Relaxed structures from a DFT study of the reaction Al(CH3)3* → Al(CH3)2* + CH3* on Al-terminated θ-CuAl2(001) precovered with 1.6 hfac per nm²

They can include metastable forms and reference structures, such as a clean host or a free molecule. Learned potentials proposed many of the starting structures, and made any amorphous part.

A slab (Al80C15Cu30F18H3O6), relaxed in rev-vdW-DF2 with the first 60 atoms held:
152
Lattice="13.5152 0 0 0 13.5152 0 0 0 25" pbc="T T F"
Al 2.275 0.068 6
Al 5.474 0.428 6
Al 13.447 2.275 6
Al 3.131 2.635 6
Al 7.681 2.771 6
Al 10.88 3.131 6
Al 5.338 4.978 6
Al 8.537 5.338 6
Al 13.087 5.474 6
Al 2.771 5.834 6
Al 10.744 7.681 6
Al 0.428 8.041 6
Al 4.978 8.177 6
Al 8.177 8.537 6
Al 2.635 10.384 6
Al 5.834 10.744 6
Al 10.384 10.88 6
Al 0.068 11.24 6
Al 8.041 13.087 6
Al 11.24 13.447 6
Cu 0 0 7.218
Cu 9.461 1.352 7.218
Cu 5.406 2.703 7.218
Cu 1.352 4.055 7.218
Cu 10.812 5.406 7.218
Cu 6.758 6.758 7.218
Cu 2.703 8.109 7.218
Cu 12.164 9.461 7.218
Cu 8.109 10.812 7.218
Cu 4.055 12.164 7.218
Al 3.987 0.924 8.435
Al 7.186 1.284 8.435
Al 11.736 1.419 8.435
Al 1.419 1.779 8.435
Al 9.393 3.627 8.435
Al 12.591 3.987 8.435
Al 3.627 4.122 8.435
Al 6.826 4.482 8.435
Al 1.284 6.33 8.435
Al 4.482 6.69 8.435
Al 9.033 6.826 8.435
Al 12.232 7.186 8.435
Al 6.69 9.033 8.435
Al 9.889 9.393 8.435
Al 0.924 9.529 8.435
Al 4.122 9.889 8.435
Al 12.096 11.736 8.435
Al 1.779 12.096 8.435
Al 6.33 12.232 8.435
Al 9.529 12.591 8.435
Cu 0 0 9.653
Cu 9.461 1.352 9.653
Cu 5.406 2.703 9.653
Cu 1.352 4.055 9.653
Cu 10.812 5.406 9.653
Cu 6.758 6.758 9.653
Cu 2.703 8.109 9.653
Cu 12.164 9.461 9.653
Cu 8.109 10.812 9.653
Cu 4.055 12.164 9.653
Al 5.502 0.391 10.793
Al 3.098 2.563 10.762
Al 7.702 2.749 10.842
Al 5.31 4.965 10.803
Al 8.508 5.285 10.757
Al 13.1 5.522 10.815
Al 10.609 7.736 10.793
Al 4.972 8.176 10.821
Al 10.364 10.854 10.836
Al 0.103 11.207 10.806
Al 11.227 13.402 10.752
Al 2.262 0.018 10.876
Al 13.402 2.257 10.926
Al 10.857 3.135 10.935
Al 2.759 5.827 10.865
Al 0.445 8.061 10.895
Al 2.663 10.367 10.851
Al 5.854 10.736 10.877
Al 8.064 13.069 10.89
Al 8.028 8.567 11.026
Cu 8.133 10.814 12.025
Cu 5.44 2.654 12.079
Cu 10.777 5.462 12.121
Cu 2.687 8.1 12.101
Cu 12.139 9.412 12.128
Cu 13.505 13.491 12.132
Cu 9.462 1.333 12.162
Cu 1.297 4.028 12.169
Cu 6.658 6.743 12.15
Cu 4.084 12.111 12.162
Al 12.318 7.128 13.012
Al 11.992 11.694 13.039
Al 3.938 0.917 13.066
Al 7.153 1.233 13.105
Al 3.64 3.92 13.059
Al 12.511 3.906 13.079
Al 6.87 4.452 13.094
Al 8.895 6.675 13.122
Al 4.299 9.722 13.076
Al 1.74 11.913 13.078
Al 4.397 6.529 13.178
Al 1.428 1.751 13.289
Al 9.384 3.64 13.35
Al 6.323 12.263 13.275
Al 11.508 0.779 13.384
Al 1.602 6.153 13.363
Al 0.886 9.467 13.357
Al 9.997 9.664 13.37
Al 9.277 12.55 13.477
Al 6.806 9.519 13.877
O 9.322 8.088 14.18
O 0.198 6.926 14.31
O 2.927 6.354 14.684
O 6.922 11.244 14.732
O 10.28 3.394 14.841
C 11.674 3.232 14.904
O 0.815 1.674 15.011
C 0.544 8.197 15.009
C 8.394 8.93 15.035
C 8.312 11.554 15.094
C 9.138 10.264 15.158
C 11.952 1.776 15.305
F 11.7 8.245 15.352
C 13.232 1.268 15.546
C 2.811 7.298 15.669
F 5.152 7.24 15.812
C 1.772 8.131 15.823
F 11.696 5.416 15.867
C 12.903 8.527 15.944
H 11.165 1.373 15.958
C 12.156 4.152 16.04
H 9.86 10.29 15.99
F 0.005 4.221 16.088
F 7.878 6.842 16.056
F 0.85 12.75 16.089
C 8.23 8.143 16.317
F 12.901 9.848 16.26
F 7.499 13.44 16.305
C 8.26 12.311 16.404
C 13.421 0.104 16.534
C 4.005 7.295 16.579
H 1.827 8.85 16.644
F 12.286 12.921 16.738
F 9.515 12.707 16.765
F 12.914 7.842 17.107
F 9.358 8.079 17.069
F 7.263 8.687 17.088
F 11.74 3.745 17.262
F 4.039 6.205 17.377
F 4.083 8.389 17.353
F 7.758 11.595 17.439
F 0.325 0.587 17.723
